Relaxed structures from a DFT study of CH2C(C)C(C)CH adsorbed on Ru(10-11)

They can include metastable forms and reference structures, such as a clean host or a free molecule. Learned potentials proposed many of the starting structures, and made any amorphous part.

A slab (C6H3Ru56), relaxed in rev-vdW-DF2 with the first 28 atoms held:
65
Lattice="9.7555 0 0 -4.8777 9.4871 0 0 0 22.5" pbc="T T F"
Ru 3.493 0 6
Ru 8.371 1.355 6
Ru 3.493 2.711 6
Ru -1.385 4.066 6
Ru 3.493 5.421 6
Ru -1.385 6.777 6
Ru 3.493 8.132 6
Ru 0.866 0 6.343
Ru 5.743 1.355 6.343
Ru 0.866 2.711 6.343
Ru 5.744 4.066 6.343
Ru 0.866 5.421 6.343
Ru 5.744 6.777 6.343
Ru 0.866 8.132 6.343
Ru 7.241 0 8.058
Ru 2.363 1.355 8.058
Ru 7.241 2.711 8.058
Ru 2.363 4.066 8.058
Ru -2.515 5.421 8.058
Ru 2.363 6.777 8.058
Ru -2.515 8.132 8.058
Ru 4.614 0 8.401
Ru -0.264 1.355 8.401
Ru 4.614 2.711 8.401
Ru -0.264 4.066 8.401
Ru 4.614 5.421 8.401
Ru -0.264 6.777 8.401
Ru 4.614 8.132 8.401
Ru 6.088 1.361 10.119
Ru 1.257 2.732 10.128
Ru 6.078 4.063 10.137
Ru 6.098 6.776 10.124
Ru 1.195 8.141 10.149
Ru -3.625 9.472 10.148
Ru 1.22 5.43 10.157
Ru -1.403 2.737 10.447
Ru 3.452 9.482 10.437
Ru 3.467 1.343 10.47
Ru 3.465 4.085 10.486
Ru -1.419 5.415 10.499
Ru 3.465 6.791 10.508
Ru -1.412 8.117 10.488
Ru 4.975 0.013 12.147
Ru 0.118 1.35 12.077
Ru 4.976 2.695 12.131
Ru 4.995 5.407 12.145
Ru 0.153 4.096 12.222
Ru 0.133 6.814 12.157
Ru 4.973 8.119 12.175
Ru 2.356 5.478 12.44
Ru -2.563 6.756 12.414
Ru 7.245 1.324 12.503
Ru 2.381 2.74 12.497
Ru 7.227 4.094 12.491
Ru 2.367 8.154 12.524
Ru -2.508 9.48 12.547
C -1.273 2.732 13.349
C 8.73 0.038 13.378
C 1.018 3.221 13.985
C -0.105 2.238 14.057
C 0.014 0.763 14.151
C 1.299 0.127 14.483
H 1.31 3.808 14.866
H -3.675 8.598 14.886
H 1.97 0.754 15.088

A slab (C6H3Ru56), relaxed in rev-vdW-DF2 with the first 28 atoms held:
65
Lattice="9.7555 0 0 -4.8777 9.4871 0 0 0 22.5" pbc="T T F"
Ru 3.493 0 6
Ru 8.371 1.355 6
Ru 3.493 2.711 6
Ru -1.385 4.066 6
Ru 3.493 5.421 6
Ru -1.385 6.777 6
Ru 3.493 8.132 6
Ru 0.866 0 6.343
Ru 5.743 1.355 6.343
Ru 0.866 2.711 6.343
Ru 5.744 4.066 6.343
Ru 0.866 5.421 6.343
Ru 5.744 6.777 6.343
Ru 0.866 8.132 6.343
Ru 7.241 0 8.058
Ru 2.363 1.355 8.058
Ru 7.241 2.711 8.058
Ru 2.363 4.066 8.058
Ru -2.515 5.421 8.058
Ru 2.363 6.777 8.058
Ru -2.515 8.132 8.058
Ru 4.614 0 8.401
Ru -0.264 1.355 8.401
Ru 4.614 2.711 8.401
Ru -0.264 4.066 8.401
Ru 4.614 5.421 8.401
Ru -0.264 6.777 8.401
Ru 4.614 8.132 8.401
Ru 6.079 1.371 10.142
Ru 1.24 2.692 10.14
Ru 1.248 8.153 10.105
Ru -3.651 9.485 10.123
Ru 6.098 4.069 10.159
Ru 1.246 5.446 10.159
Ru 6.082 6.769 10.15
Ru 8.35 0.021 10.497
Ru 3.459 1.355 10.486
Ru 8.349 2.701 10.459
Ru 3.468 4.076 10.49
Ru -1.426 5.43 10.456
Ru 3.482 6.804 10.465
Ru -1.419 8.127 10.476
Ru 4.993 0.01 12.134
Ru 4.998 2.724 12.136
Ru 0.148 4.059 12.11
Ru 5.012 8.114 12.147
Ru 0.105 1.363 12.229
Ru 4.968 5.431 12.155
Ru 0.125 6.845 12.157
Ru 2.308 0.005 12.417
Ru 2.405 2.675 12.448
Ru 2.32 8.121 12.423
Ru 7.223 1.268 12.48
Ru -2.501 6.804 12.501
Ru 7.247 4.056 12.613
Ru 2.338 5.418 12.56
C -0.974 5.65 13.33
C -1.16 2.439 13.412
C 1.134 4.471 14.002
C -0.31 4.641 14.132
C -1.317 3.519 14.371
H 1.57 3.686 14.653
C 7.147 3.817 14.881
H 6.458 3.002 15.103
H 7.002 4.75 15.426
